Relaxed point defects in Ti3Ta2V4C6 (C2/m)

Each is one defect in a periodic cell, named by the atoms that it adds and removes. Nearby atoms may have rearranged, and its site needn't be the most stable one. Unless it was free, the lattice is the bulk crystal's, which may come from another functional.

One C vacancy (C35Ta12Ti18V24), relaxed in r2SCAN:
89
Lattice="6.888 0 -7.0968 5.2085 9.0331 0.0396 6.1334 -4.5166 7.1957" pbc="T T T"
C 8.628 2.992 -5.774
C 11.269 7.512 -5.746
V 10.324 2.983 -4.72
V 10.344 6.021 -4.711
Ta 5.144 -0.001 -4.647
V 7.716 1.623 -4.627
Ta 7.709 4.545 -4.609
V 12.926 7.407 -4.585
Ta 7.009 -0.002 -2.434
Ta 12.179 0.001 -2.404
V 4.376 1.514 -2.353
Ta 9.596 4.517 -2.413
Ta 14.816 4.521 -2.365
V 9.568 -1.517 -2.282
V 9.567 1.518 -2.284
V 6.967 2.994 -2.329
V 12.175 3.006 -2.269
V 6.954 6.022 -2.326
V 12.18 6.038 -2.286
V 9.585 7.516 -2.312
C 6.074 -1.525 -1.265
C 3.516 -0.003 -1.278
C 6.074 1.521 -1.266
C 3.462 2.985 -1.285
C 6.125 4.514 -1.257
C 11.281 -1.523 -1.223
C 8.735 -0.002 -1.228
C 13.93 0.004 -1.208
C 11.277 1.525 -1.224
C 8.674 2.989 -1.243
C 13.886 2.996 -1.205
C 11.335 4.516 -1.214
C 16.56 4.518 -1.161
C 8.674 6.043 -1.243
C 13.887 6.043 -1.2
C 6.076 7.511 -1.247
Ti 5.187 -0.002 0.039
Ti 2.629 1.555 -0.031
Ti 5.209 3.008 0.035
Ti 5.22 6.025 0.045
Ti 7.839 7.474 0.011
Ti 10.426 -3.011 0.083
Ti 7.811 -1.506 0.062
Ti 13.034 -1.511 0.104
Ti 10.421 0 0.08
Ti 7.807 1.506 0.059
Ti 13.025 1.51 0.094
Ti 10.418 3.014 0.079
Ti 15.633 3.008 0.116
Ti 7.81 4.506 0.058
Ti 13.023 4.521 0.098
Ti 10.419 6.021 0.076
C 4.323 -1.517 1.341
C 4.321 1.51 1.338
C 4.29 4.508 1.33
C 12.192 -2.997 1.408
C 9.557 -1.523 1.381
C 6.885 -0.002 1.357
C 12.106 0.008 1.393
C 9.555 1.526 1.382
C 14.772 1.533 1.412
C 6.951 2.982 1.358
C 12.164 2.998 1.399
C 9.501 4.515 1.374
C 14.722 4.521 1.415
C 6.948 6.034 1.368
C 12.161 6.043 1.402
V 8.669 -2.998 2.429
V 6.036 -1.513 2.406
V 11.269 -1.506 2.446
V 6.031 1.503 2.405
V 11.267 1.519 2.448
V 8.661 2.998 2.431
V 8.649 6.045 2.418
Ta 3.344 -0.003 2.505
Ta 8.631 0.001 2.544
V 13.879 3.01 2.464
Ta 6.022 4.484 2.531
Ta 11.24 4.52 2.567
Ta 10.518 -0.002 4.744
V 5.289 -2.994 4.822
V 7.875 -1.509 4.826
V 7.885 1.515 4.839
Ta 13.122 4.514 4.776
V 10.496 2.992 4.859
C 7.001 -2.996 5.907
C 9.599 1.525 5.909
Ti 8.738 0.007 7.21
Ti 11.331 4.515 7.21
